Relaxed structures: Pm-3m SrTiO3(100) on P-4m2 CdZnTe2(001) [zincblende (100)]

5 cells of SrTiO3(100) on 4 of CdZnTe2(001), with [02-1] along [010]; the film is strained by +1.6% and +1.6% in the plane and −0.7% along its normal. The learned potential PET-MAD placed the film on the substrate, for up to three pairs of terminations. DFT then relaxed up to 6 Å on each side of the interface, with the rest of the substrate held and the rest of the film rigid, and the same atoms of each slab alone.

The interface (16 Cd, 75 O, 25 Sr, 32 Te, 25 Ti and 16 Zn atoms), relaxed in r2SCAN+rVV10:
189
Lattice="0 8.861 0 -8.861 0 0 0 0 56" pbc="T T F"
Te -2.208 0.237 6.532
Zn -6.643 2.222 6.528
Te -2.206 4.206 6.529
Te -6.639 4.668 6.532
Zn -2.213 6.652 6.528
Te -6.636 8.637 6.529
Cd -8.853 4.429 8.313
Cd -4.42 4.427 8.31
Cd -8.851 8.857 8.31
Cd -4.422 8.859 8.313
Te -8.853 2.212 10.055
Te -4.438 2.214 10.056
Te -4.422 6.643 10.055
Te -0.008 6.645 10.056
Zn -6.646 2.215 11.505
Zn -2.215 2.215 11.505
Zn -6.646 6.646 11.505
Zn -2.215 6.646 11.505
Te -6.646 0 12.968
Te -2.215 0 12.968
Te -6.646 4.431 12.968
Te -2.215 4.431 12.968
Cd -4.431 0 14.695
Cd 0 0 14.695
Cd -4.431 4.431 14.695
Cd 0 4.431 14.695
Te -4.431 2.215 16.423
Te 0 2.215 16.423
Te -4.431 6.646 16.423
Te 0 6.646 16.423
Zn -6.646 2.215 17.886
Zn -2.215 2.215 17.886
Zn -6.646 6.646 17.886
Zn -2.215 6.646 17.886
Te -6.646 0 19.349
Te -2.215 0 19.349
Te -6.646 4.431 19.349
Te -2.215 4.431 19.349
Cd -4.431 0 21.076
Cd 0 0 21.076
Cd -4.431 4.431 21.076
Cd 0 4.431 21.076
Te -4.431 2.215 22.803
Te 0 2.215 22.803
Te -4.431 6.646 22.803
Te 0 6.646 22.803
Zn -6.646 2.215 24.266
Zn -2.215 2.215 24.266
Zn -6.646 6.646 24.266
Zn -2.215 6.646 24.266
Te -6.689 0 25.68
Te -2.173 0.003 25.679
Te -6.684 4.429 25.768
Te -2.189 4.436 25.772
Cd -4.43 8.855 27.282
Cd -0.002 0.028 27.447
Cd -4.439 4.433 27.46
Cd -0.004 4.453 27.589
Te -4.895 2.132 29.058
Te -3.999 6.728 29.07
Te -0.296 2.14 29.288
Te -8.589 6.769 29.279
Zn -2.662 1.402 30.102
Zn -6.227 7.521 30.097
O -2.659 0.883 31.945
O -6.236 8.041 31.941
Sr -0.04 0.048 32.21
O -7.857 2.843 32.203
O -4.426 4.464 32.173
O -1.009 6.115 32.202
Sr -5.407 1.872 32.3
Sr -1.822 3.713 32.285
Sr -7.168 5.285 32.289
Sr -3.538 7.125 32.301
O -4.451 0.051 33.966
O -7.121 0.899 34
Ti -2.706 0.962 34.03
O -0.92 1.82 33.963
Ti -8.042 2.723 34.003
O -3.541 2.679 34.017
Ti -4.489 4.504 33.995
O -5.358 6.27 34.013
Ti -0.933 6.271 34.01
O -7.981 7.137 33.977
Ti -6.253 8.031 34.03
O -1.781 8.047 34.01
O -6.202 3.597 34.149
O -0.026 4.473 34.137
O -2.698 5.378 34.148
O -2.679 0.927 35.94
O -6.221 8.032 35.939
Sr -0.033 0.057 36.014
Sr -5.369 1.867 36.02
O -8 2.652 36.01
Sr -1.811 3.633 36.023
O -4.442 4.476 36.02
Sr -7.126 5.343 36.023
O -0.891 6.298 36.014
Sr -3.561 7.111 36.021
O -4.455 0.051 37.91
O -7.113 0.937 37.91
Ti -2.682 0.937 37.91
O -0.91 1.823 37.91
Ti -7.999 2.709 37.91
O -3.569 2.709 37.91
O -6.227 3.595 37.91
Ti -4.455 4.481 37.91
O -0.024 4.481 37.91
O -2.682 5.368 37.91
O -5.341 6.254 37.91
Ti -0.91 6.254 37.91
O -7.999 7.14 37.91
Ti -6.227 8.026 37.91
O -1.796 8.026 37.91
Sr -0.024 0.051 39.848
O -2.682 0.937 39.848
Sr -5.341 1.823 39.848
O -7.999 2.709 39.848
Sr -1.796 3.595 39.848
O -4.455 4.481 39.848
Sr -7.113 5.368 39.848
O -0.91 6.254 39.848
Sr -3.569 7.14 39.848
O -6.227 8.026 39.848
O -4.455 0.051 41.786
O -7.113 0.937 41.786
Ti -2.682 0.937 41.786
O -0.91 1.823 41.786
Ti -7.999 2.709 41.786
O -3.569 2.709 41.786
O -6.227 3.595 41.786
Ti -4.455 4.481 41.786
O -0.024 4.481 41.786
O -2.682 5.368 41.786
O -5.341 6.254 41.786
Ti -0.91 6.254 41.786
O -7.999 7.14 41.786
Ti -6.227 8.026 41.786
O -1.796 8.026 41.786
Sr -0.024 0.051 43.724
O -2.682 0.937 43.724
Sr -5.341 1.823 43.724
O -7.999 2.709 43.724
Sr -1.796 3.595 43.724
O -4.455 4.481 43.724
Sr -7.113 5.368 43.724
O -0.91 6.254 43.724
Sr -3.569 7.14 43.724
O -6.227 8.026 43.724
O -4.411 0.041 45.649
O -7.077 0.915 45.649
Ti -2.783 0.971 45.633
O -0.867 1.814 45.649
Ti -8.1 2.743 45.633
O -3.532 2.687 45.649
O -6.183 3.586 45.649
O -8.849 4.459 45.649
Ti -4.556 4.515 45.633
O -2.639 5.358 45.649
O -5.304 6.231 45.649
Ti -1.011 6.287 45.633
O -7.955 7.13 45.649
O -1.76 8.003 45.649
Ti -6.328 8.059 45.633
O -2.639 0.92 47.585
O -7.955 2.692 47.585
O -4.411 4.464 47.585
O -0.866 6.237 47.585
O -6.183 8.009 47.585
Sr -0.083 0.078 47.696
Sr -5.399 1.851 47.696
Sr -1.855 3.623 47.696
Sr -7.171 5.395 47.696
Sr -3.627 7.167 47.696
Ti -2.789 0.977 49.411
Ti -8.106 2.749 49.411
Ti -4.561 4.522 49.411
Ti -1.017 6.294 49.411
Ti -6.334 8.066 49.411
O -4.377 0.046 49.496
O -7.048 0.895 49.494
O -0.832 1.818 49.496
O -3.504 2.668 49.494
O -6.149 3.59 49.496
O -8.82 4.44 49.494
O -2.605 5.363 49.496
O -5.276 6.212 49.494
O -7.921 7.135 49.496
O -1.731 7.984 49.494

The strained slab of Pm-3m SrTiO3(100) alone (75 O, 25 Sr and 25 Ti atoms), relaxed in r2SCAN+rVV10:
125
Lattice="0 8.861 0 -8.861 0 0 0 0 30.72" pbc="T T F"
O -2.667 0.935 6.666
O -7.985 2.704 6.666
O -4.439 4.479 6.666
O -0.895 6.253 6.667
O -6.214 8.023 6.666
Sr -0.059 0.079 6.902
Sr -5.375 1.851 6.903
Sr -1.833 3.621 6.902
Sr -7.147 5.399 6.903
Sr -3.604 7.169 6.903
Ti -8.033 2.738 8.549
Ti -4.488 4.509 8.55
Ti -0.944 6.282 8.549
O -4.457 0.065 8.598
O -7.116 0.94 8.599
Ti -2.715 0.965 8.551
O -0.913 1.837 8.598
O -3.572 2.713 8.598
O -6.23 3.609 8.598
O -0.027 4.485 8.597
O -2.685 5.381 8.598
O -5.344 6.257 8.598
O -8.002 7.153 8.599
O -1.8 8.029 8.599
Ti -6.261 8.054 8.551
O -2.679 0.941 10.541
O -7.994 2.714 10.541
O -4.45 4.486 10.541
O -0.906 6.257 10.542
O -6.222 8.031 10.541
Sr -0.04 0.066 10.597
Sr -5.358 1.837 10.597
Sr -1.813 3.611 10.596
Sr -7.13 5.382 10.596
Sr -3.585 7.154 10.597
O -4.458 0.059 12.465
O -7.116 0.945 12.465
Ti -2.686 0.945 12.465
O -0.913 1.831 12.465
Ti -8.002 2.718 12.465
O -3.572 2.718 12.465
O -6.23 3.604 12.465
Ti -4.458 4.49 12.465
O -0.027 4.49 12.465
O -2.686 5.376 12.465
O -5.344 6.262 12.465
Ti -0.913 6.262 12.465
O -8.002 7.148 12.465
Ti -6.23 8.034 12.465
O -1.8 8.034 12.465
Sr -0.027 0.059 14.403
O -2.686 0.945 14.403
Sr -5.344 1.831 14.403
O -8.002 2.718 14.403
Sr -1.8 3.604 14.403
O -4.458 4.49 14.403
Sr -7.116 5.376 14.403
O -0.913 6.262 14.403
Sr -3.572 7.148 14.403
O -6.23 8.034 14.403
O -4.458 0.059 16.341
O -7.116 0.945 16.341
Ti -2.686 0.945 16.341
O -0.913 1.831 16.341
Ti -8.002 2.718 16.341
O -3.572 2.718 16.341
O -6.23 3.604 16.341
Ti -4.458 4.49 16.341
O -0.027 4.49 16.341
O -2.686 5.376 16.341
O -5.344 6.262 16.341
Ti -0.913 6.262 16.341
O -8.002 7.148 16.341
Ti -6.23 8.034 16.341
O -1.8 8.034 16.341
Sr -0.027 0.059 18.279
O -2.686 0.945 18.279
Sr -5.344 1.831 18.279
O -8.002 2.718 18.279
Sr -1.8 3.604 18.279
O -4.458 4.49 18.279
Sr -7.116 5.376 18.279
O -0.913 6.262 18.279
Sr -3.572 7.148 18.279
O -6.23 8.034 18.279
O -4.414 0.05 20.204
O -7.08 0.923 20.203
Ti -2.787 0.979 20.187
O -0.87 1.822 20.204
O -3.535 2.695 20.203
Ti -8.103 2.751 20.187
O -6.186 3.594 20.204
O -8.852 4.467 20.203
Ti -4.559 4.523 20.187
O -2.642 5.366 20.204
O -5.308 6.239 20.203
Ti -1.014 6.295 20.187
O -7.959 7.138 20.204
O -1.763 8.012 20.203
Ti -6.331 8.068 20.187
O -2.642 0.928 22.14
O -7.958 2.7 22.14
O -4.414 4.473 22.14
O -0.87 6.245 22.14
O -6.186 8.017 22.14
Sr -0.086 0.087 22.251
Sr -5.402 1.859 22.251
Sr -1.858 3.631 22.251
Sr -7.175 5.403 22.251
Sr -3.63 7.175 22.251
O -7.051 0.904 24.049
Ti -2.792 0.986 23.966
O -3.507 2.676 24.049
Ti -8.109 2.758 23.966
O -8.823 4.448 24.049
Ti -4.564 4.53 23.966
O -5.279 6.22 24.049
Ti -1.02 6.302 23.966
O -1.735 7.993 24.049
Ti -6.337 8.074 23.966
O -4.38 0.054 24.05
O -0.836 1.827 24.05
O -6.152 3.599 24.05
O -2.608 5.371 24.05
O -7.924 7.143 24.05

The interface (16 Cd, 75 O, 25 Sr, 32 Te, 25 Ti and 16 Zn atoms), relaxed in r2SCAN+rVV10:
189
Lattice="0 8.861 0 -8.861 0 0 0 0 56" pbc="T T F"
Te -2.208 0.237 6.605
Zn -6.643 2.222 6.6
Te -2.206 4.206 6.602
Te -6.639 4.668 6.605
Zn -2.213 6.652 6.6
Te -6.636 8.637 6.602
Cd -8.853 4.429 8.386
Cd -4.42 4.427 8.383
Cd -8.851 8.857 8.383
Cd -4.422 8.859 8.386
Te -8.853 2.212 10.127
Te -4.438 2.214 10.128
Te -4.422 6.643 10.127
Te -0.008 6.645 10.128
Zn -6.646 2.215 11.578
Zn -2.215 2.215 11.578
Zn -6.646 6.646 11.578
Zn -2.215 6.646 11.578
Te -6.646 0 13.041
Te -2.215 0 13.041
Te -6.646 4.431 13.041
Te -2.215 4.431 13.041
Cd -4.431 0 14.768
Cd 0 0 14.768
Cd -4.431 4.431 14.768
Cd 0 4.431 14.768
Te -4.431 2.215 16.495
Te 0 2.215 16.495
Te -4.431 6.646 16.495
Te 0 6.646 16.495
Zn -6.646 2.215 17.958
Zn -2.215 2.215 17.958
Zn -6.646 6.646 17.958
Zn -2.215 6.646 17.958
Te -6.646 0 19.421
Te -2.215 0 19.421
Te -6.646 4.431 19.421
Te -2.215 4.431 19.421
Cd -4.431 0 21.149
Cd 0 0 21.149
Cd -4.431 4.431 21.149
Cd 0 4.431 21.149
Te -4.431 2.215 22.876
Te 0 2.215 22.876
Te -4.431 6.646 22.876
Te 0 6.646 22.876
Zn -6.646 2.215 24.339
Zn -2.215 2.215 24.339
Zn -6.646 6.646 24.339
Zn -2.215 6.646 24.339
Te -6.594 0.001 25.801
Te -6.727 4.435 25.8
Te -2.15 4.425 25.797
Te -2.27 8.858 25.803
Cd -4.436 4.454 27.39
Cd -8.857 8.79 27.422
Cd -4.437 0.018 27.644
Cd -0.013 4.371 27.679
Te -0.513 2.048 29.177
Te -5.134 2.373 29.181
Te -3.782 6.543 29.184
Te -8.415 6.692 29.21
Zn -2.88 2.306 30.346
Zn -6.037 6.505 30.338
O -1.851 3.469 31.847
O -6.916 5.311 31.833
O -6.212 7.921 31.836
O -2.873 0.895 31.858
Ti -0.693 2.006 32.035
Ti -8.153 7.283 32.034
O -0.012 0.057 32.138
Ti -4.558 0.16 32.126
Ti -6.08 3.687 32.093
O -4.386 4.396 32.083
Ti -2.684 5.504 32.141
O -0.918 6.239 32.22
O -5.415 1.755 32.31
O -7.983 2.772 32.259
O -3.546 7.049 32.326
O -1.029 1.81 33.93
Sr -3.499 2.742 33.889
Sr -8.827 4.585 33.92
Sr -5.374 6.308 33.915
O -7.877 7.067 33.914
Sr -1.838 8.162 33.874
Sr -7.12 0.995 33.98
O -6.2 3.725 33.96
O -2.622 5.15 33.973
O -4.501 8.841 33.965
O -0.019 0.012 35.846
O -8.009 2.674 35.836
O -3.557 7.091 35.85
Ti -4.439 0.136 35.902
O -2.709 0.9 35.891
O -5.345 1.8 35.865
Ti -0.89 1.924 35.874
Ti -6.178 3.697 35.893
O -4.455 4.459 35.924
O -7.119 5.34 35.933
Ti -2.65 5.448 35.887
O -0.909 6.234 35.859
Ti -7.978 7.219 35.883
O -6.234 8.005 35.919
O -1.783 3.556 35.951
O -4.447 0.05 37.813
Sr -7.106 0.936 37.813
O -0.903 1.822 37.813
Sr -3.561 2.708 37.813
O -6.22 3.595 37.813
Sr -0.017 4.481 37.813
O -2.675 5.367 37.813
Sr -5.334 6.253 37.813
O -7.992 7.139 37.813
Sr -1.789 8.025 37.813
Ti -4.447 0.05 39.751
O -0.017 0.05 39.751
O -2.675 0.936 39.751
O -5.334 1.822 39.751
Ti -0.903 1.822 39.751
O -7.992 2.708 39.751
Ti -6.22 3.595 39.751
O -1.789 3.595 39.751
O -4.447 4.481 39.751
O -7.106 5.367 39.751
Ti -2.675 5.367 39.751
O -0.903 6.253 39.751
Ti -7.992 7.139 39.751
O -3.561 7.139 39.751
O -6.22 8.025 39.751
O -4.447 0.05 41.689
Sr -7.106 0.936 41.689
O -0.903 1.822 41.689
Sr -3.561 2.708 41.689
O -6.22 3.595 41.689
Sr -0.017 4.481 41.689
O -2.675 5.367 41.689
Sr -5.334 6.253 41.689
O -7.992 7.139 41.689
Sr -1.789 8.025 41.689
Ti -4.447 0.05 43.627
O -0.017 0.05 43.627
O -2.675 0.936 43.627
O -5.334 1.822 43.627
Ti -0.903 1.822 43.627
O -7.992 2.708 43.627
Ti -6.22 3.595 43.627
O -1.789 3.595 43.627
O -4.447 4.481 43.627
O -7.106 5.367 43.627
Ti -2.675 5.367 43.627
O -0.903 6.253 43.627
Ti -7.992 7.139 43.627
O -3.561 7.139 43.627
O -6.22 8.025 43.627
O -4.453 0.046 45.544
Sr -7.095 0.941 45.495
O -0.909 1.818 45.544
Sr -3.551 2.713 45.495
O -6.225 3.591 45.544
Sr -0.006 4.485 45.495
O -2.681 5.363 45.544
Sr -5.323 6.257 45.495
O -7.997 7.135 45.544
Sr -1.779 8.029 45.495
Ti -4.426 0.065 47.544
O -0.014 0.051 47.496
O -2.678 0.934 47.496
O -5.331 1.823 47.496
Ti -0.881 1.837 47.544
O -7.995 2.707 47.496
Ti -6.198 3.609 47.544
O -1.786 3.595 47.496
O -4.45 4.479 47.496
O -7.103 5.367 47.496
Ti -2.653 5.381 47.544
O -0.906 6.251 47.496
O -3.559 7.139 47.496
Ti -7.97 7.153 47.544
O -6.222 8.023 47.496
Sr -7.084 0.95 49.187
Sr -3.54 2.722 49.187
Sr -8.857 4.494 49.187
Sr -5.312 6.266 49.187
Sr -1.768 8.039 49.187
O -4.459 0.041 49.423
O -0.914 1.814 49.423
O -6.231 3.586 49.423
O -2.686 5.358 49.423
O -8.003 7.13 49.423

The strained slab of Pm-3m SrTiO3(100) alone (75 O, 25 Sr and 25 Ti atoms), relaxed in r2SCAN+rVV10:
125
Lattice="0 8.861 0 -8.861 0 0 0 0 30.72" pbc="T T F"
O -8.817 0.013 6.674
Ti -4.565 0.091 6.749
O -2.603 0.935 6.674
O -5.273 1.784 6.674
Ti -1.02 1.863 6.749
O -7.919 2.708 6.674
Ti -6.337 3.636 6.749
O -1.728 3.557 6.674
O -4.375 4.48 6.674
O -7.046 5.329 6.674
Ti -2.793 5.408 6.749
O -0.83 6.252 6.674
O -3.501 7.101 6.674
Ti -8.109 7.18 6.749
O -6.147 8.025 6.674
Sr -7.174 0.963 8.462
Sr -3.63 2.735 8.462
Sr -0.085 4.507 8.462
Sr -5.402 6.28 8.462
Sr -1.857 8.052 8.462
O -4.407 0.038 8.575
O -0.863 1.81 8.575
O -6.179 3.583 8.575
O -2.635 5.355 8.575
O -7.952 7.127 8.575
O -8.848 0.034 10.515
Ti -4.549 0.088 10.527
O -2.641 0.933 10.515
O -5.304 1.806 10.515
Ti -1.004 1.86 10.527
O -7.957 2.705 10.515
Ti -6.321 3.633 10.527
O -1.759 3.578 10.515
O -4.413 4.478 10.515
O -7.076 5.351 10.515
Ti -2.777 5.405 10.527
O -0.869 6.25 10.515
O -3.531 7.123 10.515
Ti -8.093 7.177 10.527
O -6.185 8.022 10.515
O -4.453 0.054 12.441
Sr -7.111 0.94 12.441
O -0.909 1.827 12.441
Sr -3.567 2.713 12.441
O -6.225 3.599 12.441
Sr -0.022 4.485 12.441
O -2.681 5.371 12.441
Sr -5.339 6.257 12.441
O -7.997 7.143 12.441
Sr -1.795 8.029 12.441
Ti -4.453 0.054 14.379
O -0.022 0.054 14.379
O -2.681 0.94 14.379
O -5.339 1.827 14.379
Ti -0.909 1.827 14.379
O -7.997 2.713 14.379
Ti -6.225 3.599 14.379
O -1.795 3.599 14.379
O -4.453 4.485 14.379
O -7.111 5.371 14.379
Ti -2.681 5.371 14.379
O -0.909 6.257 14.379
Ti -7.997 7.143 14.379
O -3.567 7.143 14.379
O -6.225 8.029 14.379
O -4.453 0.054 16.316
Sr -7.111 0.94 16.316
O -0.909 1.827 16.316
Sr -3.567 2.713 16.316
O -6.225 3.599 16.316
Sr -0.022 4.485 16.316
O -2.681 5.371 16.316
Sr -5.339 6.257 16.316
O -7.997 7.143 16.316
Sr -1.795 8.029 16.316
Ti -4.453 0.054 18.254
O -0.022 0.054 18.254
O -2.681 0.94 18.254
O -5.339 1.827 18.254
Ti -0.909 1.827 18.254
O -7.997 2.713 18.254
Ti -6.225 3.599 18.254
O -1.795 3.599 18.254
O -4.453 4.485 18.254
O -7.111 5.371 18.254
Ti -2.681 5.371 18.254
O -0.909 6.257 18.254
Ti -7.997 7.143 18.254
O -3.567 7.143 18.254
O -6.225 8.029 18.254
Sr -7.101 0.945 20.123
Sr -3.556 2.717 20.123
Sr -0.012 4.489 20.123
Sr -5.329 6.261 20.123
Sr -1.784 8.033 20.123
O -4.459 0.05 20.172
O -0.914 1.822 20.172
O -6.231 3.595 20.172
O -2.686 5.367 20.172
O -8.003 7.139 20.172
O -0.02 0.055 22.124
O -2.683 0.938 22.123
O -5.336 1.827 22.124
O -8 2.711 22.123
O -1.792 3.599 22.124
O -4.456 4.483 22.123
O -7.109 5.371 22.124
O -0.911 6.255 22.123
O -3.564 7.143 22.124
O -6.228 8.027 22.123
Ti -4.431 0.069 22.172
Ti -0.887 1.841 22.172
Ti -6.203 3.613 22.172
Ti -2.659 5.385 22.172
Ti -7.976 7.157 22.172
Sr -7.09 0.954 23.815
Sr -3.546 2.726 23.815
Sr -0.001 4.498 23.815
Sr -5.318 6.271 23.815
Sr -1.773 8.043 23.815
O -4.464 0.045 24.051
O -0.92 1.818 24.051
O -6.236 3.59 24.051
O -2.692 5.362 24.051
O -8.009 7.134 24.051
